Relaxed structures from a DFT study of the Σ31 (7-32)[11-2] symmetric tilt grain boundary in fcc Cu

They can include metastable forms and reference structures, such as a clean host or a free molecule. Learned potentials proposed many of the starting structures, and made any amorphous part.

One form of the boundary (Cu108), relaxed in r2SCAN:
108
Lattice="4.3793 0 0 -1.4598 11.4941 0 0 0 24.8453" pbc="T T T"
Cu 2.551 6.012 0.105
Cu 3.318 3.668 0.235
Cu 4.021 1.247 0.497
Cu -1.101 10.247 0.832
Cu -0.399 7.826 1.094
Cu 0.368 5.482 1.224
Cu 1.123 3.123 1.352
Cu 1.834 0.674 1.624
Cu 1.092 9.68 1.988
Cu 1.78 7.296 2.275
Cu 2.556 4.95 2.379
Cu 3.298 2.573 2.486
Cu 4.021 0.117 2.738
Cu -1.092 9.109 3.125
Cu -0.392 6.761 3.409
Cu 0.368 4.404 3.474
Cu 1.097 2.017 3.564
Cu 0.37 11.018 3.886
Cu 1.079 8.599 4.432
Cu 2.548 3.827 4.623
Cu 1.8 6.207 4.591
Cu 3.267 1.455 4.695
Cu 2.552 10.515 4.927
Cu -0.389 5.591 5.645
Cu 3.322 8.021 5.56
Cu 1.071 0.909 5.71
Cu 0.37 3.252 5.671
Cu 3.24 0.285 6.876
Cu 2.587 2.639 6.876
Cu 1.847 4.954 6.876
Cu 1.015 7.205 6.876
Cu 1.764 9.357 6.876
Cu -0.364 10.209 6.876
Cu 1.071 0.909 8.041
Cu 0.37 3.252 8.08
Cu -0.389 5.591 8.106
Cu 3.322 8.021 8.191
Cu 2.552 10.515 8.825
Cu 3.267 1.455 9.056
Cu 2.548 3.827 9.128
Cu 1.8 6.207 9.16
Cu 1.079 8.599 9.319
Cu 0.37 11.018 9.865
Cu 1.097 2.017 10.188
Cu 0.368 4.404 10.278
Cu -0.392 6.761 10.342
Cu -1.092 9.109 10.626
Cu 4.021 0.117 11.014
Cu 3.298 2.573 11.265
Cu 2.556 4.95 11.372
Cu 1.78 7.296 11.476
Cu 1.092 9.68 11.763
Cu 1.834 0.674 12.128
Cu 1.123 3.123 12.399
Cu 0.368 5.482 12.528
Cu -0.399 7.826 12.657
Cu -1.101 10.247 12.919
Cu 4.021 1.247 13.255
Cu 3.318 3.668 13.517
Cu 2.551 6.012 13.646
Cu 1.797 8.371 13.775
Cu 1.085 10.82 14.046
Cu 1.828 1.814 14.411
Cu 1.139 4.198 14.697
Cu 0.364 6.544 14.802
Cu -0.378 8.921 14.909
Cu -1.101 11.377 15.16
Cu 4.012 2.385 15.548
Cu 3.312 4.733 15.832
Cu 2.551 7.091 15.896
Cu 1.822 9.477 15.986
Cu 2.549 0.476 16.309
Cu 1.84 2.895 16.854
Cu 1.119 5.287 17.014
Cu 0.371 7.667 17.046
Cu -0.348 10.04 17.118
Cu 0.367 0.979 17.349
Cu -0.402 3.473 17.983
Cu 3.308 5.903 18.068
Cu 2.55 8.242 18.094
Cu 1.848 10.585 18.132
Cu 3.284 1.285 19.298
Cu 1.155 2.138 19.298
Cu 1.904 4.289 19.298
Cu 1.072 6.54 19.298
Cu 0.333 8.856 19.298
Cu -0.32 11.209 19.298
Cu 3.308 5.903 20.529
Cu 2.55 8.242 20.503
Cu 1.848 10.585 20.464
Cu -0.402 3.473 20.614
Cu 0.367 0.979 21.247
Cu -0.348 10.04 21.479
Cu 1.119 5.287 21.583
Cu 0.371 7.667 21.551
Cu 1.84 2.895 21.742
Cu 2.549 0.476 22.287
Cu 1.822 9.477 22.61
Cu 2.551 7.091 22.7
Cu 3.312 4.733 22.765
Cu 4.012 2.385 23.049
Cu -1.101 11.377 23.436
Cu -0.378 8.921 23.688
Cu 0.364 6.544 23.795
Cu 1.139 4.198 23.899
Cu 1.828 1.814 24.185
Cu 1.085 10.82 24.55
Cu 1.797 8.371 24.822

One form of the boundary (Cu110), relaxed in r2SCAN:
110
Lattice="4.3793 0 0 -1.4598 11.4941 0 0 0 25.2456" pbc="T T T"
Cu 2.567 1.507 0.06
Cu 1.805 10.657 0.221
Cu 2.52 8.308 0.34
Cu 3.228 5.915 0.509
Cu -0.294 3.334 0.981
Cu 0.36 0.943 1.221
Cu -0.38 10.108 1.349
Cu 0.329 7.762 1.44
Cu 1.016 5.368 1.57
Cu 1.906 2.714 2.122
Cu 2.541 0.379 2.445
Cu 1.823 9.552 2.523
Cu 2.504 7.201 2.588
Cu 3.151 4.807 2.678
Cu 4.059 2.118 3.326
Cu 0.307 6.602 3.617
Cu -0.346 8.966 3.591
Cu -1.07 11.304 3.564
Cu 0.917 4.205 3.66
Cu 1.747 1.666 4.801
Cu 3.076 3.704 4.801
Cu 2.477 6.032 4.801
Cu 1.845 8.396 4.801
Cu 1.128 10.78 4.801
Cu 0.917 4.205 5.943
Cu 0.307 6.602 5.986
Cu -0.346 8.966 6.012
Cu -1.07 11.304 6.039
Cu 4.059 2.118 6.277
Cu 3.151 4.807 6.925
Cu 2.504 7.201 7.015
Cu 1.823 9.552 7.08
Cu 2.541 0.379 7.158
Cu 1.906 2.714 7.481
Cu 1.016 5.368 8.033
Cu 0.329 7.762 8.163
Cu -0.38 10.108 8.254
Cu 0.36 0.943 8.382
Cu -0.294 3.334 8.621
Cu 3.228 5.915 9.094
Cu 2.52 8.308 9.263
Cu 1.805 10.657 9.382
Cu 2.567 1.507 9.543
Cu 1.887 3.906 9.772
Cu 1.049 6.467 10.212
Cu 0.335 8.864 10.402
Cu -0.374 11.218 10.541
Cu 0.387 2.079 10.692
Cu -0.316 4.478 10.901
Cu 3.235 7.016 11.325
Cu 2.533 9.415 11.534
Cu 3.293 0.277 11.684
Cu 2.584 2.63 11.824
Cu 1.871 5.027 12.014
Cu 1.033 7.588 12.454
Cu 0.352 9.988 12.683
Cu 1.114 0.837 12.844
Cu 0.399 3.186 12.963
Cu -0.308 5.579 13.132
Cu 3.214 8.16 13.604
Cu 2.56 10.551 13.844
Cu 3.299 1.387 13.972
Cu 2.591 3.732 14.062
Cu 1.904 6.126 14.192
Cu 1.013 8.78 14.745
Cu 1.096 1.942 15.145
Cu 0.379 11.115 15.067
Cu 0.415 4.293 15.211
Cu -0.231 6.687 15.3
Cu -1.14 9.376 15.949
Cu 3.989 0.19 16.187
Cu 3.265 2.528 16.214
Cu 2.613 4.893 16.239
Cu 2.003 7.289 16.283
Cu 1.791 0.714 17.424
Cu 1.074 3.098 17.424
Cu 0.442 5.462 17.424
Cu -0.157 7.79 17.424
Cu 1.172 9.828 17.424
Cu 3.265 2.528 18.635
Cu 2.613 4.893 18.609
Cu 2.003 7.289 18.566
Cu 3.989 0.19 18.661
Cu -1.14 9.376 18.9
Cu -0.231 6.687 19.548
Cu 0.415 4.293 19.638
Cu 1.096 1.942 19.703
Cu 0.379 11.115 19.781
Cu 1.013 8.78 20.104
Cu 1.904 6.126 20.656
Cu 2.591 3.732 20.786
Cu 3.299 1.387 20.876
Cu 2.56 10.551 21.005
Cu 3.214 8.16 21.244
Cu -0.308 5.579 21.717
Cu 0.399 3.186 21.886
Cu 1.114 0.837 22.004
Cu 0.352 9.988 22.166
Cu 1.033 7.588 22.395
Cu 1.871 5.027 22.835
Cu 2.584 2.63 23.025
Cu 3.293 0.277 23.164
Cu 2.533 9.415 23.314
Cu 3.235 7.016 23.524
Cu -0.316 4.478 23.948
Cu 0.387 2.079 24.157
Cu -0.374 11.218 24.307
Cu 0.335 8.864 24.447
Cu 1.049 6.467 24.636
Cu 1.887 3.906 25.077

One form of the boundary (Cu110), relaxed in r2SCAN:
110
Lattice="4.3793 0 0 -1.4598 11.4941 0 0 0 25.2458" pbc="T T T"
Cu 2.576 2.079 0.025
Cu 1.816 11.218 0.176
Cu 2.525 8.864 0.315
Cu 3.238 6.467 0.505
Cu -0.303 3.906 0.945
Cu 0.377 1.506 1.174
Cu -0.384 10.657 1.335
Cu 0.331 8.308 1.454
Cu 1.038 5.915 1.623
Cu 1.895 3.334 2.095
Cu 2.55 0.943 2.335
Cu 1.81 10.107 2.463
Cu 2.518 7.762 2.554
Cu 3.205 5.368 2.684
Cu -0.283 2.714 3.236
Cu 0.351 0.379 3.559
Cu -0.366 9.552 3.637
Cu 0.315 7.201 3.702
Cu 0.961 4.807 3.792
Cu 1.869 2.118 4.44
Cu 2.496 6.601 4.731
Cu 1.844 8.965 4.705
Cu 1.12 11.304 4.678
Cu 3.106 4.205 4.774
Cu 3.937 1.666 5.915
Cu 0.887 3.704 5.915
Cu 0.288 6.032 5.915
Cu -0.344 8.396 5.915
Cu -1.061 10.779 5.915
Cu 3.106 4.205 7.057
Cu 2.496 6.601 7.1
Cu 1.844 8.965 7.126
Cu 1.12 11.304 7.153
Cu 1.869 2.118 7.391
Cu 0.961 4.807 8.039
Cu 0.315 7.201 8.129
Cu -0.366 9.552 8.194
Cu 0.351 0.379 8.272
Cu -0.283 2.714 8.595
Cu 3.205 5.368 9.147
Cu 2.518 7.762 9.277
Cu 1.81 10.107 9.368
Cu 2.55 0.943 9.496
Cu 1.895 3.334 9.736
Cu 1.038 5.915 10.208
Cu 0.331 8.308 10.377
Cu -0.384 10.657 10.496
Cu 0.377 1.506 10.657
Cu -0.303 3.906 10.886
Cu 3.238 6.467 11.326
Cu 2.525 8.864 11.516
Cu 1.816 11.218 11.655
Cu 2.576 2.079 11.806
Cu 1.874 4.478 12.015
Cu 1.045 7.016 12.439
Cu 0.343 9.415 12.648
Cu 1.103 0.277 12.798
Cu 0.395 2.63 12.938
Cu -0.319 5.027 13.128
Cu 3.222 7.588 13.568
Cu 2.542 9.988 13.797
Cu 3.304 0.837 13.958
Cu 2.589 3.186 14.077
Cu 1.882 5.579 14.246
Cu 1.024 8.16 14.718
Cu 0.37 10.551 14.958
Cu 1.11 1.387 15.086
Cu 0.401 3.732 15.177
Cu -0.286 6.126 15.307
Cu 3.203 8.78 15.859
Cu 2.568 11.115 16.181
Cu 3.286 1.942 16.259
Cu 2.605 4.293 16.325
Cu 1.959 6.687 16.414
Cu 1.05 9.376 17.063
Cu 1.799 0.19 17.301
Cu 1.076 2.529 17.328
Cu 0.423 4.893 17.353
Cu -0.187 7.289 17.397
Cu 3.981 0.715 18.538
Cu 3.264 3.099 18.538
Cu 2.632 5.462 18.538
Cu 2.033 7.79 18.538
Cu -1.017 9.828 18.538
Cu 1.076 2.529 19.749
Cu 0.423 4.893 19.723
Cu -0.187 7.289 19.68
Cu 1.799 0.19 19.776
Cu 1.05 9.376 20.014
Cu 1.959 6.687 20.662
Cu 3.286 1.942 20.817
Cu 2.605 4.293 20.752
Cu 2.568 11.115 20.895
Cu 3.203 8.78 21.218
Cu -0.286 6.126 21.77
Cu 0.401 3.732 21.9
Cu 1.11 1.387 21.99
Cu 0.37 10.551 22.119
Cu 1.024 8.16 22.359
Cu 1.882 5.579 22.831
Cu 2.589 3.186 23
Cu 3.304 0.837 23.119
Cu 2.542 9.988 23.28
Cu 3.222 7.588 23.509
Cu -0.319 5.027 23.949
Cu 0.395 2.63 24.139
Cu 1.103 0.277 24.278
Cu 0.343 9.415 24.429
Cu 1.045 7.016 24.638
Cu 1.874 4.478 25.062

One form of the boundary (Cu222), relaxed in r2SCAN:
222
Lattice="8.7585 0 0 -1.4598 11.4941 0 0 0 25.6365" pbc="T T T"
Cu 2.561 6.036 0.143
Cu 6.949 6.03 0.115
Cu 3.241 3.651 0.374
Cu 7.622 3.652 0.36
Cu 3.984 1.227 0.583
Cu 8.361 1.235 0.576
Cu -1.062 10.259 0.834
Cu 3.315 10.267 0.827
Cu -0.323 7.842 1.05
Cu 4.058 7.843 1.036
Cu 0.35 5.464 1.295
Cu 4.738 5.458 1.267
Cu 1.05 3.093 1.504
Cu 5.435 3.087 1.487
Cu 1.807 0.682 1.684
Cu 6.189 0.683 1.677
Cu 5.524 9.701 1.937
Cu 1.138 9.697 1.958
Cu 1.849 7.267 2.231
Cu 6.243 7.266 2.197
Cu 2.513 4.9 2.494
Cu 6.901 4.901 2.472
Cu 3.248 2.529 2.644
Cu 7.627 2.538 2.646
Cu 4.006 0.127 2.795
Cu 8.384 0.129 2.793
Cu 3.328 9.144 3.038
Cu -1.033 9.133 3.07
Cu 4.037 6.685 3.332
Cu -0.35 6.691 3.384
Cu 4.714 4.337 3.614
Cu 0.334 4.356 3.645
Cu 1.067 1.983 3.743
Cu 5.45 1.979 3.74
Cu 0.359 11.07 3.859
Cu 4.734 11.063 3.856
Cu 1.146 8.522 4.226
Cu 5.534 8.552 4.154
Cu 6.17 6.157 4.633
Cu 1.809 6.157 4.713
Cu 2.531 3.778 4.825
Cu 6.904 3.807 4.822
Cu 3.266 1.403 4.894
Cu 7.632 1.412 4.89
Cu 2.531 10.489 4.974
Cu 6.903 10.5 4.97
Cu 3.397 8.031 5.216
Cu 7.625 7.979 5.294
Cu -0.399 5.618 5.831
Cu 4.066 5.556 5.773
Cu 1.078 0.817 5.92
Cu 5.46 0.811 5.924
Cu 0.333 3.183 5.884
Cu 4.75 3.193 5.894
Cu 0.309 9.921 5.962
Cu 4.725 9.909 5.97
Cu 3.279 0.194 7.114
Cu 7.655 0.221 7.114
Cu 2.574 2.556 7.114
Cu 6.929 2.617 7.114
Cu 1.699 4.832 7.114
Cu 6.2 5.059 7.114
Cu 2.629 6.931 7.114
Cu 5.186 7.495 7.114
Cu 0.41 7.658 7.114
Cu 2.486 9.322 7.114
Cu 6.895 9.328 7.114
Cu 1.078 0.817 8.308
Cu 5.46 0.811 8.305
Cu 0.333 3.183 8.344
Cu 4.75 3.193 8.335
Cu 0.309 9.921 8.267
Cu 4.725 9.909 8.258
Cu -0.399 5.618 8.398
Cu 4.066 5.556 8.456
Cu 7.625 7.979 8.934
Cu 3.397 8.031 9.012
Cu 3.266 1.403 9.335
Cu 7.632 1.412 9.338
Cu 2.531 10.489 9.254
Cu 6.903 10.5 9.258
Cu 2.531 3.778 9.403
Cu 6.904 3.807 9.406
Cu 1.809 6.157 9.516
Cu 6.17 6.157 9.595
Cu 1.146 8.522 10.003
Cu 5.534 8.552 10.075
Cu 0.359 11.07 10.369
Cu 4.734 11.063 10.373
Cu 1.067 1.983 10.486
Cu 5.45 1.979 10.488
Cu 4.714 4.337 10.614
Cu 0.334 4.356 10.583
Cu -0.35 6.691 10.845
Cu 4.037 6.685 10.897
Cu -1.033 9.133 11.159
Cu 3.328 9.144 11.191
Cu 4.006 0.127 11.433
Cu 8.384 0.129 11.435
Cu 3.248 2.529 11.584
Cu 7.627 2.538 11.582
Cu 2.513 4.9 11.735
Cu 6.901 4.901 11.756
Cu 1.849 7.267 11.998
Cu 6.243 7.266 12.032
Cu 1.138 9.697 12.27
Cu 5.524 9.701 12.291
Cu 1.807 0.682 12.545
Cu 6.189 0.683 12.551
Cu 1.05 3.093 12.725
Cu 5.435 3.087 12.741
Cu 0.35 5.464 12.933
Cu 4.738 5.458 12.961
Cu -0.323 7.842 13.178
Cu 4.058 7.843 13.192
Cu -1.062 10.259 13.395
Cu 3.315 10.267 13.401
Cu 3.984 1.227 13.645
Cu 8.361 1.235 13.652
Cu 3.241 3.651 13.855
Cu 7.622 3.652 13.868
Cu 2.561 6.036 14.085
Cu 6.949 6.03 14.114
Cu 1.863 8.407 14.305
Cu 6.249 8.401 14.322
Cu 1.11 10.811 14.496
Cu 5.492 10.813 14.502
Cu 1.775 1.793 14.756
Cu 6.161 1.797 14.777
Cu 1.056 4.228 15.015
Cu 5.45 4.227 15.049
Cu 0.398 6.593 15.291
Cu 4.786 6.594 15.312
Cu -0.328 8.956 15.464
Cu 4.051 8.965 15.462
Cu -1.085 11.365 15.611
Cu 3.293 11.367 15.614
Cu 3.971 2.35 15.856
Cu 8.332 2.361 15.888
Cu 3.262 4.809 16.15
Cu 7.649 4.803 16.202
Cu 2.584 7.157 16.433
Cu 6.965 7.138 16.464
Cu 1.848 9.516 16.558
Cu 6.231 9.511 16.561
Cu 2.565 0.431 16.674
Cu 6.939 0.424 16.678
Cu 1.765 2.942 16.972
Cu 6.153 2.972 17.044
Cu 1.129 5.337 17.452
Cu 5.489 5.337 17.531
Cu 0.395 7.687 17.641
Cu 4.768 7.716 17.644
Cu -0.334 10.083 17.708
Cu 4.033 10.091 17.712
Cu 0.395 0.994 17.788
Cu 4.768 1.006 17.793
Cu 3.902 3.463 18.034
Cu -0.326 3.515 18.112
Cu 3.232 5.938 18.591
Cu 7.698 5.876 18.649
Cu 2.549 8.301 18.712
Cu 6.966 8.311 18.702
Cu 1.839 10.683 18.742
Cu 6.221 10.677 18.738
Cu 2.574 1.585 18.789
Cu 6.99 1.573 18.78
Cu 0.403 2.166 19.932
Cu 4.813 2.172 19.932
Cu 6.889 3.836 19.932
Cu 2.113 3.999 19.932
Cu 4.67 4.564 19.932
Cu 1.099 6.435 19.932
Cu 5.6 6.662 19.932
Cu 0.37 8.877 19.932
Cu 4.724 8.938 19.932
Cu -0.356 11.273 19.932
Cu 4.02 11.3 19.932
Cu 2.574 1.585 21.076
Cu 6.99 1.573 21.085
Cu 1.839 10.683 21.123
Cu 6.221 10.677 21.126
Cu 7.698 5.876 21.216
Cu 2.549 8.301 21.153
Cu 6.966 8.311 21.162
Cu 3.232 5.938 21.274
Cu -0.326 3.515 21.753
Cu 3.902 3.463 21.831
Cu 0.395 0.994 22.077
Cu 4.768 1.006 22.072
Cu 0.395 7.687 22.224
Cu 4.768 7.716 22.221
Cu -0.334 10.083 22.157
Cu 4.033 10.091 22.153
Cu 5.489 5.337 22.334
Cu 1.129 5.337 22.413
Cu 6.153 2.972 22.821
Cu 1.765 2.942 22.893
Cu 2.565 0.431 23.191
Cu 6.939 0.424 23.187
Cu 1.848 9.516 23.307
Cu 6.231 9.511 23.304
Cu 6.965 7.138 23.401
Cu 2.584 7.157 23.432
Cu 3.262 4.809 23.715
Cu 7.649 4.803 23.663
Cu 3.971 2.35 24.009
Cu 8.332 2.361 23.977
Cu -1.085 11.365 24.254
Cu 3.293 11.367 24.251
Cu -0.328 8.956 24.4
Cu 4.051 8.965 24.403
Cu 0.398 6.593 24.574
Cu 4.786 6.594 24.553
Cu 5.45 4.227 24.816
Cu 1.056 4.228 24.85
Cu 1.775 1.793 25.109
Cu 6.161 1.797 25.088
Cu 1.11 10.811 25.369
Cu 5.492 10.813 25.363
Cu 6.249 8.401 25.543
Cu 1.863 8.407 25.56

One form of the boundary (Cu110), relaxed in r2SCAN:
110
Lattice="4.3793 0 0 -1.4598 11.4941 0 0 0 25.2466" pbc="T T T"
Cu 2.574 6.584 0.106
Cu 3.272 4.24 0.267
Cu 3.952 1.841 0.496
Cu -1.049 10.774 0.936
Cu -0.335 8.378 1.126
Cu 0.374 6.024 1.265
Cu 1.073 3.668 1.416
Cu 1.776 1.269 1.625
Cu 1.144 10.225 2.049
Cu 1.846 7.826 2.258
Cu 2.546 5.471 2.408
Cu 3.255 3.117 2.548
Cu 3.968 0.72 2.738
Cu -1.033 9.653 3.178
Cu -0.352 7.254 3.407
Cu 0.346 4.91 3.568
Cu 1.061 2.561 3.687
Cu 1.768 0.168 3.856
Cu 1.166 9.081 4.328
Cu 1.82 6.691 4.567
Cu 2.54 4.361 4.696
Cu 3.249 2.016 4.787
Cu 2.476 11.115 4.917
Cu -1.013 8.461 5.468
Cu -0.379 6.126 5.791
Cu 1.045 1.455 5.935
Cu 0.364 3.806 5.87
Cu 0.232 10.554 6.025
Cu 1.14 7.866 6.672
Cu 2.574 3.219 6.938
Cu 1.85 5.558 6.911
Cu 3.227 0.855 6.964
Cu 2.377 9.952 7.007
Cu 1.018 0.286 8.148
Cu 0.386 2.649 8.148
Cu -0.331 5.033 8.148
Cu 3.207 7.414 8.148
Cu 0.158 9.451 8.148
Cu 3.227 0.855 9.333
Cu 2.377 9.952 9.29
Cu 2.574 3.219 9.359
Cu 1.85 5.558 9.386
Cu 1.14 7.866 9.625
Cu 0.232 10.554 10.272
Cu 1.045 1.455 10.362
Cu 0.364 3.806 10.427
Cu -0.379 6.126 10.506
Cu -1.013 8.461 10.829
Cu 2.476 11.115 11.38
Cu 3.249 2.016 11.51
Cu 2.54 4.361 11.601
Cu 1.82 6.691 11.73
Cu 1.166 9.081 11.969
Cu 1.768 0.168 12.441
Cu 1.061 2.561 12.61
Cu 0.346 4.91 12.729
Cu -0.352 7.254 12.89
Cu -1.033 9.653 13.119
Cu 3.968 0.72 13.559
Cu 3.255 3.117 13.749
Cu 2.546 5.471 13.889
Cu 1.846 7.826 14.039
Cu 1.144 10.225 14.248
Cu 1.776 1.269 14.672
Cu 1.073 3.668 14.881
Cu 0.374 6.024 15.032
Cu -0.335 8.378 15.171
Cu -1.049 10.774 15.361
Cu 3.952 1.841 15.801
Cu 3.272 4.24 16.03
Cu 2.574 6.584 16.191
Cu 1.859 8.933 16.31
Cu 1.151 11.326 16.479
Cu 1.754 2.413 16.951
Cu 1.1 4.804 17.191
Cu 0.38 7.133 17.32
Cu -0.329 9.479 17.41
Cu 0.443 0.379 17.54
Cu 3.933 3.033 18.092
Cu 3.298 5.368 18.415
Cu 2.556 7.688 18.493
Cu 2.688 0.94 18.648
Cu 1.874 10.04 18.558
Cu 1.78 3.628 19.296
Cu 1.069 5.936 19.535
Cu 0.542 1.542 19.63
Cu 0.345 8.275 19.561
Cu -0.307 10.639 19.587
Cu 2.762 2.043 20.772
Cu -0.287 4.08 20.772
Cu 3.251 6.461 20.772
Cu 2.533 8.845 20.772
Cu 1.901 11.208 20.772
Cu 0.542 1.542 21.913
Cu 1.069 5.936 22.009
Cu 0.345 8.275 21.982
Cu -0.307 10.639 21.957
Cu 1.78 3.628 22.248
Cu 2.688 0.94 22.896
Cu 1.874 10.04 22.985
Cu 3.298 5.368 23.129
Cu 2.556 7.688 23.051
Cu 3.933 3.033 23.452
Cu 0.443 0.379 24.003
Cu -0.329 9.479 24.134
Cu 0.38 7.133 24.224
Cu 1.1 4.804 24.353
Cu 1.754 2.413 24.592
Cu 1.151 11.326 25.064
Cu 1.859 8.933 25.233

The cleaved cell (Cu110), relaxed in r2SCAN:
110
Lattice="4.3793 0 0 -1.4598 11.4941 0 0 0 38.2456" pbc="T T F"
Cu 3.251 3.664 6.783
Cu 2.535 6.044 6.996
Cu 1.837 8.444 7.221
Cu 1.128 10.849 7.425
Cu 1.85 1.771 7.569
Cu 1.075 4.186 7.743
Cu 0.354 6.611 7.972
Cu -0.349 9.018 8.2
Cu -1.06 11.411 8.407
Cu 4.047 2.289 8.618
Cu 3.304 4.746 8.922
Cu 2.576 7.168 9.159
Cu 1.865 9.579 9.385
Cu 2.586 0.486 9.581
Cu 1.83 2.884 9.791
Cu 1.09 5.305 10.042
Cu 0.368 7.719 10.286
Cu -0.343 10.12 10.516
Cu 0.384 1.017 10.71
Cu -0.365 3.414 10.911
Cu 3.267 5.85 11.173
Cu 2.548 8.269 11.426
Cu 1.841 10.672 11.654
Cu 2.568 1.564 11.845
Cu 1.814 3.966 12.044
Cu 1.062 6.407 12.32
Cu 0.355 8.828 12.577
Cu -0.346 11.228 12.804
Cu 0.377 2.114 12.983
Cu -0.383 4.511 13.166
Cu 3.24 6.965 13.455
Cu 2.549 9.388 13.719
Cu 3.314 0.283 13.946
Cu 2.564 2.652 14.103
Cu 1.804 5.051 14.275
Cu 1.036 7.538 14.602
Cu 0.366 9.964 14.879
Cu 1.128 0.833 15.113
Cu 0.37 3.195 15.242
Cu -0.38 5.594 15.391
Cu 3.215 8.109 15.753
Cu 2.569 10.523 16.05
Cu 3.303 1.373 16.241
Cu 2.551 3.73 16.333
Cu 1.823 6.136 16.453
Cu 1.012 8.722 16.894
Cu 0.392 11.071 17.312
Cu 1.09 1.919 17.42
Cu 0.366 4.288 17.482
Cu -0.324 6.693 17.565
Cu -1.148 9.304 18.094
Cu 4.002 0.136 18.44
Cu 3.255 2.502 18.478
Cu 2.555 4.885 18.5
Cu 1.897 7.291 18.548
Cu 1.807 0.659 19.691
Cu 1.06 3.069 19.693
Cu 0.379 5.446 19.694
Cu -0.27 7.782 19.692
Cu 1.217 9.746 19.684
Cu 1.896 7.285 20.825
Cu 4 0.136 20.931
Cu 3.252 2.501 20.896
Cu 2.554 4.882 20.872
Cu -1.153 9.303 21.28
Cu -0.325 6.689 21.816
Cu 0.364 4.283 21.903
Cu 1.089 1.913 21.962
Cu 0.392 11.066 22.069
Cu 1.011 8.717 22.486
Cu 1.823 6.134 22.923
Cu 2.55 3.729 23.042
Cu 3.301 1.372 23.134
Cu 2.569 10.525 23.32
Cu 3.214 8.11 23.614
Cu -0.382 5.59 23.987
Cu 0.366 3.191 24.142
Cu 1.125 0.831 24.267
Cu 0.364 9.96 24.503
Cu 1.034 7.532 24.785
Cu 1.8 5.047 25.108
Cu 2.559 2.651 25.276
Cu 3.311 0.283 25.428
Cu 2.549 9.388 25.646
Cu 3.237 6.965 25.911
Cu -0.385 4.509 26.21
Cu 0.376 2.11 26.399
Cu -0.343 11.229 26.577
Cu 0.358 8.829 26.805
Cu 1.064 6.404 27.066
Cu 1.814 3.958 27.348
Cu 2.572 1.564 27.539
Cu 1.851 10.673 27.717
Cu 2.555 8.273 27.944
Cu 3.268 5.858 28.197
Cu -0.369 3.432 28.46
Cu 0.394 1.037 28.663
Cu -0.323 10.132 28.85
Cu 0.382 7.722 29.075
Cu 1.104 5.298 29.321
Cu 1.851 2.835 29.637
Cu 2.59 0.465 29.836
Cu 1.843 9.569 30.033
Cu 2.539 7.166 30.264
Cu 3.255 4.739 30.501
Cu 4.033 2.321 30.68
Cu -1.061 11.4 30.816
Cu -0.35 8.999 31.015
Cu 0.341 6.599 31.242
Cu 1.051 4.218 31.463

The cleaved cell (Cu110), relaxed in r2SCAN:
110
Lattice="4.3793 0 0 -1.4598 11.4941 0 0 0 38.2456" pbc="T T F"
Cu 0.354 5.468 6.477
Cu 3.263 3.663 7.263
Cu 2.545 6.037 7.454
Cu 1.831 8.417 7.734
Cu 1.133 10.825 7.958
Cu 1.865 1.742 8.103
Cu 1.104 4.129 8.3
Cu 0.365 6.624 8.553
Cu -0.357 9.008 8.738
Cu -1.059 11.394 8.942
Cu 4.04 2.272 9.147
Cu 3.298 4.723 9.472
Cu 2.577 7.141 9.7
Cu 1.862 9.548 9.913
Cu 2.589 0.459 10.117
Cu 1.832 2.859 10.323
Cu 1.092 5.281 10.582
Cu 0.368 7.699 10.831
Cu -0.345 10.097 11.055
Cu 0.385 0.994 11.247
Cu -0.358 3.387 11.453
Cu 3.27 5.831 11.722
Cu 2.548 8.25 11.972
Cu 1.84 10.648 12.189
Cu 2.57 1.544 12.378
Cu 1.82 3.942 12.583
Cu 1.067 6.384 12.859
Cu 0.355 8.807 13.117
Cu -0.346 11.206 13.344
Cu 0.381 2.089 13.525
Cu -0.377 4.488 13.703
Cu 3.243 6.945 14
Cu 2.549 9.369 14.263
Cu 3.313 0.263 14.48
Cu 2.567 2.629 14.644
Cu 1.808 5.027 14.817
Cu 1.037 7.515 15.141
Cu 0.366 9.941 15.421
Cu 1.13 0.809 15.657
Cu 0.372 3.172 15.781
Cu -0.378 5.57 15.928
Cu 3.214 8.089 16.293
Cu 2.567 10.504 16.588
Cu 3.304 1.351 16.784
Cu 2.553 3.707 16.878
Cu 1.823 6.112 16.996
Cu 1.008 8.698 17.435
Cu 0.394 11.047 17.861
Cu 1.093 1.897 17.962
Cu 0.367 4.267 18.021
Cu -0.326 6.672 18.102
Cu -1.157 9.284 18.63
Cu 4.004 0.114 18.986
Cu 3.259 2.479 19.025
Cu 2.558 4.86 19.045
Cu 1.896 7.266 19.09
Cu 1.81 0.646 20.235
Cu 1.063 3.056 20.235
Cu 0.381 5.434 20.233
Cu -0.272 7.77 20.225
Cu 1.219 9.731 20.249
Cu 3.258 2.496 21.442
Cu 2.557 4.881 21.417
Cu 1.898 7.288 21.369
Cu 4.008 0.128 21.477
Cu -1.134 9.296 21.824
Cu 0.369 4.281 22.445
Cu -0.319 6.69 22.357
Cu 1.096 1.909 22.509
Cu 0.401 11.064 22.618
Cu 1.027 8.715 23.037
Cu 1.83 6.135 23.467
Cu 2.556 3.728 23.587
Cu 3.31 1.37 23.679
Cu 2.584 10.524 23.864
Cu 3.228 8.107 24.164
Cu -0.374 5.59 24.534
Cu 0.375 3.192 24.685
Cu 1.136 0.831 24.816
Cu 0.379 9.957 25.054
Cu 1.047 7.529 25.334
Cu 1.808 5.048 25.653
Cu 2.569 2.652 25.82
Cu 3.325 0.283 25.973
Cu 2.566 9.387 26.194
Cu 3.252 6.962 26.464
Cu -0.375 4.509 26.761
Cu 0.388 2.117 26.944
Cu -0.328 11.231 27.123
Cu 0.377 8.827 27.356
Cu 1.08 6.396 27.623
Cu 1.827 3.964 27.895
Cu 2.589 1.571 28.079
Cu 1.865 10.678 28.265
Cu 2.573 8.276 28.489
Cu 3.281 5.859 28.752
Cu -0.345 3.44 29.013
Cu 0.419 1.039 29.199
Cu -0.312 10.131 29.392
Cu 0.403 7.714 29.619
Cu 1.125 5.261 29.935
Cu 1.852 2.874 30.192
Cu 2.589 0.474 30.377
Cu 1.846 9.569 30.576
Cu 2.552 7.157 30.803
Cu 3.307 4.745 30.992
Cu 4.042 2.309 31.164
Cu -1.061 11.399 31.353
Cu -0.353 9.008 31.557
Cu 0.349 6.634 31.768
